Relaxed structures: Fm-3m NaF(100) on I4/mmm K2MgH4(001)

8 cells of NaF(100) on 5 of K2MgH4(001), with [010] along [2-10]; the film is strained by −2.0% and −2.0% in the plane and +0.9% along its normal. The learned potential PET-MAD placed the film on the substrate, for up to three pairs of terminations. DFT then relaxed up to 6 Å on each side of the interface, with the rest of the substrate held and the rest of the film rigid, and the same atoms of each slab alone.

The interface (64 F, 60 H, 30 K, 15 Mg and 64 Na atoms), relaxed in r2SCAN+rVV10:
233
Lattice="3.9862 7.9723 0 -7.9723 3.9862 0 0 0 50.4" pbc="T T F"
K -1.996 1.988 7.102
H -3.993 3.982 7.066
H -0.007 3.982 7.066
K -5.982 5.974 7.102
K -1.996 5.974 7.102
K 1.99 5.974 7.102
H -3.993 7.968 7.066
H -0.007 7.968 7.066
H 3.979 7.968 7.066
K -1.996 9.96 7.102
Mg -0.001 0 9.041
Mg -3.987 3.986 9.041
Mg -0.001 3.986 9.041
Mg -3.987 7.973 9.041
Mg -0.001 7.973 9.041
H -3.983 1.993 9.06
H 0.003 1.993 9.06
H -5.982 3.99 9.056
H -1.995 3.99 9.056
H 1.991 3.99 9.056
H -3.983 5.979 9.06
H 0.003 5.98 9.06
H -1.995 7.976 9.056
H 1.991 7.976 9.056
H -3.983 9.966 9.06
K -1.999 1.989 10.977
H -3.989 3.985 11.044
H -0.003 3.985 11.044
K -5.986 5.975 10.977
K -1.999 5.975 10.977
K 1.987 5.975 10.977
H -3.989 7.971 11.044
H -0.003 7.971 11.044
H 3.983 7.971 11.044
K -1.999 9.961 10.977
H -1.993 1.993 13.746
H -5.979 5.979 13.746
H -1.993 5.979 13.746
H 1.993 5.979 13.746
H -1.993 9.965 13.746
K 0 0 13.796
K -3.986 3.986 13.796
K 0 3.986 13.796
K -3.986 7.972 13.796
K 0 7.972 13.796
H -3.986 1.993 15.745
Mg -1.993 1.993 15.745
H 0 1.993 15.745
H -5.979 3.986 15.745
H -1.993 3.986 15.745
H 1.993 3.986 15.745
Mg -5.979 5.979 15.745
H -3.986 5.979 15.745
Mg -1.993 5.979 15.745
H 0 5.979 15.745
Mg 1.993 5.979 15.745
H -1.993 7.972 15.745
H 1.993 7.972 15.745
H -3.986 9.965 15.745
Mg -1.993 9.965 15.745
K 0 0 17.694
H -1.993 1.993 17.744
K -3.986 3.986 17.694
K 0 3.986 17.694
H -5.979 5.979 17.744
H -1.993 5.979 17.744
H 1.993 5.979 17.744
K -3.986 7.972 17.694
K 0 7.972 17.694
H -1.993 9.965 17.744
H 0.006 3.991 20.434
K -1.989 1.991 20.502
H -7.961 3.995 20.452
H -3.978 3.985 20.453
K -5.966 5.982 20.501
K -1.995 5.985 20.501
K 2 5.99 20.501
H -3.983 7.982 20.451
H 0 7.974 20.451
K -1.988 9.97 20.503
H 0.017 2.006 22.432
H -1.978 3.982 22.432
Mg 0.007 3.991 22.427
H 1.993 4.001 22.43
H -0.002 5.977 22.43
H -2 7.982 22.449
H -3.975 9.983 22.449
Mg -7.954 4.001 22.451
H -5.961 3.987 22.452
Mg -3.971 3.979 22.453
H -3.979 5.984 22.453
Mg -3.988 7.988 22.45
Mg -0.005 7.97 22.451
H 1.998 7.979 22.452
H 0.001 9.958 22.451
H 0.031 0.065 24.44
K -1.938 1.983 24.382
H -3.916 3.962 24.441
H 0.011 3.994 24.442
K -1.999 5.937 24.377
K -5.953 6.033 24.382
K 1.952 6.002 24.373
H -0.027 7.915 24.442
H -4.039 8.008 24.441
K -1.991 9.967 24.376
Na 0.041 4.012 26.924
F -1.035 2.039 27.07
F -1.929 5.097 27.063
F 1.13 5.983 27.061
F -5.958 6.918 27.069
Na -3.016 3.131 27.177
Na -7.04 4.935 27.187
Na -3.942 6.011 27.216
Na -0.836 7.079 27.161
Na 2.048 7.996 27.213
Na -4.861 8.885 27.167
F -5.026 4.039 27.296
F -2.849 7.981 27.281
F 0.077 9.087 27.285
F -3.954 10.896 27.292
Na -1.937 9.994 27.427
F 0.046 4.014 29.411
Na -0.973 2.043 29.456
F -2.947 3.061 29.5
F -6.973 5.005 29.503
Na -1.923 5.034 29.458
F -3.939 6.008 29.505
Na 1.067 5.982 29.453
Na -5.957 6.98 29.453
F -0.905 7.008 29.494
Na -2.919 7.981 29.548
F 2.043 7.998 29.504
F -4.931 8.951 29.496
Na 0.069 9.018 29.55
Na -4.959 4.034 29.555
F -1.943 9.992 29.621
Na -3.956 10.963 29.553
F -0.956 2.027 31.799
Na -2.941 3.031 31.814
F -4.941 4.021 31.836
Na 0.047 4.013 31.787
Na -6.943 5.011 31.814
F -1.939 5.018 31.798
Na -3.939 6.007 31.818
F 1.051 5.999 31.797
F -5.939 6.996 31.798
Na -0.935 7.001 31.812
F -2.935 7.992 31.833
Na 2.042 7.999 31.817
Na -4.936 8.982 31.812
F 0.056 9.002 31.834
F -3.946 10.983 31.835
Na -1.945 9.992 31.861
Na -0.948 2.021 34.124
F -2.941 3.017 34.124
Na -4.934 4.014 34.124
F 0.048 4.014 34.124
F -6.928 5.01 34.124
Na -1.945 5.01 34.124
F -3.938 6.007 34.124
Na 1.045 6.007 34.124
Na -5.931 7.003 34.124
F -0.948 7.004 34.124
Na -2.941 8 34.124
F 2.041 8 34.124
F -4.935 8.997 34.124
Na 0.048 8.997 34.124
F -1.945 9.993 34.124
Na -3.938 10.99 34.124
F -0.948 2.021 36.418
Na -2.941 3.017 36.418
F -4.934 4.014 36.418
Na 0.048 4.014 36.418
Na -6.928 5.01 36.418
F -1.945 5.01 36.418
Na -3.938 6.007 36.418
F 1.045 6.007 36.418
F -5.931 7.003 36.418
Na -0.948 7.004 36.418
F -2.941 8 36.418
Na 2.041 8 36.418
Na -4.935 8.997 36.418
F 0.048 8.997 36.418
Na -1.945 9.993 36.418
F -3.938 10.99 36.418
Na -0.948 2.021 38.711
F -2.941 3.017 38.711
Na -4.934 4.014 38.711
F 0.048 4.014 38.711
F -6.928 5.01 38.711
Na -1.945 5.01 38.711
F -3.938 6.007 38.711
Na 1.045 6.007 38.711
Na -5.931 7.003 38.711
F -0.948 7.004 38.711
Na -2.941 8 38.711
F 2.041 8 38.711
F -4.935 8.997 38.711
Na 0.048 8.997 38.711
F -1.945 9.993 38.711
Na -3.938 10.99 38.711
F -0.941 2.025 41.013
Na -2.935 3.021 41.02
F -4.927 4.018 41.013
Na 0.054 4.018 41.02
Na -6.921 5.014 41.02
F -1.938 5.015 41.013
Na -3.932 6.011 41.02
F 1.052 6.011 41.013
F -5.924 7.008 41.013
Na -0.942 7.007 41.02
F -2.934 8.005 41.013
Na 2.047 8.004 41.02
Na -4.928 9 41.02
F 0.056 9.001 41.013
Na -1.939 9.997 41.02
F -3.931 10.994 41.013
Na -0.947 2.019 43.308
F -2.94 3.017 43.348
Na -4.933 4.012 43.308
F 0.05 4.014 43.348
F -6.926 5.01 43.348
Na -1.944 5.009 43.308
F -3.936 6.007 43.348
Na 1.046 6.005 43.308
Na -5.93 7.002 43.308
F -0.946 7.003 43.348
Na -2.94 7.998 43.308
F 2.043 8 43.348
F -4.933 8.996 43.348
Na 0.049 8.995 43.308
F -1.943 9.993 43.348
Na -3.937 10.988 43.308

The strained slab of Fm-3m NaF(100) alone (64 F and 64 Na atoms), relaxed in r2SCAN+rVV10:
128
Lattice="3.9862 7.9723 0 -7.9723 3.9862 0 0 0 30.24" pbc="T T F"
F -0.945 2.018 7.054
Na -2.94 3.013 7.071
F -4.931 4.012 7.053
Na 0.051 4.011 7.07
Na -6.925 5.008 7.07
F -1.942 5.008 7.053
Na -3.934 6.004 7.069
F 1.048 6.005 7.054
F -5.928 7.002 7.054
Na -0.944 7.001 7.068
F -2.938 7.998 7.052
Na 2.045 7.998 7.07
Na -4.931 8.994 7.071
F 0.052 8.995 7.053
Na -1.941 9.991 7.068
F -3.934 10.988 7.054
Na -0.946 2.019 9.366
F -2.939 3.016 9.371
Na -4.933 4.012 9.365
F 0.051 4.013 9.37
F -6.925 5.009 9.371
Na -1.943 5.01 9.366
F -3.936 6.006 9.37
Na 1.046 6.005 9.366
Na -5.929 7.002 9.367
F -0.946 7.003 9.37
Na -2.94 7.998 9.365
F 2.043 7.999 9.371
F -4.932 8.995 9.371
Na 0.051 8.996 9.369
F -1.943 9.992 9.37
Na -3.936 10.988 9.368
F -0.946 2.021 11.676
Na -2.938 3.017 11.677
F -4.932 4.013 11.676
Na 0.05 4.014 11.676
Na -6.925 5.01 11.677
F -1.942 5.01 11.676
Na -3.937 6.006 11.676
F 1.047 6.007 11.676
F -5.929 7.003 11.677
Na -0.947 7.003 11.676
F -2.94 8 11.675
Na 2.043 8 11.677
Na -4.933 8.996 11.677
F 0.05 8.996 11.677
Na -1.944 9.992 11.676
F -3.936 10.989 11.677
Na -0.947 2.021 13.981
F -2.94 3.017 13.981
Na -4.933 4.014 13.981
F 0.049 4.014 13.981
F -6.926 5.011 13.981
Na -1.944 5.011 13.981
F -3.937 6.007 13.981
Na 1.046 6.007 13.981
Na -5.93 7.004 13.981
F -0.947 7.004 13.981
Na -2.94 8 13.981
F 2.043 8 13.981
F -4.933 8.997 13.981
Na 0.049 8.997 13.981
F -1.944 9.993 13.981
Na -3.937 10.99 13.981
F -0.947 2.021 16.275
Na -2.94 3.017 16.275
F -4.933 4.014 16.275
Na 0.049 4.014 16.275
Na -6.926 5.011 16.275
F -1.944 5.011 16.275
Na -3.937 6.007 16.275
F 1.046 6.007 16.275
F -5.93 7.004 16.275
Na -0.947 7.004 16.275
F -2.94 8 16.275
Na 2.043 8 16.275
Na -4.933 8.997 16.275
F 0.049 8.997 16.275
Na -1.944 9.993 16.275
F -3.937 10.99 16.275
Na -0.947 2.021 18.568
F -2.94 3.017 18.568
Na -4.933 4.014 18.568
F 0.049 4.014 18.568
F -6.926 5.011 18.568
Na -1.944 5.011 18.568
F -3.937 6.007 18.568
Na 1.046 6.007 18.568
Na -5.93 7.004 18.568
F -0.947 7.004 18.568
Na -2.94 8 18.568
F 2.043 8 18.568
F -4.933 8.997 18.568
Na 0.049 8.997 18.568
F -1.944 9.993 18.568
Na -3.937 10.99 18.568
F -0.94 2.025 20.87
Na -2.934 3.021 20.877
F -4.926 4.019 20.87
Na 0.056 4.018 20.877
Na -6.92 5.014 20.877
F -1.936 5.015 20.87
Na -3.931 6.011 20.877
F 1.053 6.012 20.87
F -5.922 7.008 20.87
Na -0.941 7.007 20.877
F -2.933 8.005 20.87
Na 2.049 8.004 20.877
Na -4.927 9 20.877
F 0.057 9.001 20.87
Na -1.938 9.997 20.877
F -3.929 10.994 20.87
Na -0.946 2.019 23.165
F -2.938 3.017 23.205
Na -4.932 4.012 23.165
F 0.051 4.014 23.205
F -6.924 5.01 23.205
Na -1.943 5.009 23.165
F -3.935 6.007 23.205
Na 1.047 6.006 23.165
Na -5.929 7.002 23.165
F -0.945 7.003 23.205
Na -2.939 7.999 23.165
F 2.044 8 23.205
F -4.931 8.996 23.205
Na 0.051 8.995 23.165
F -1.942 9.993 23.205
Na -3.936 10.988 23.165
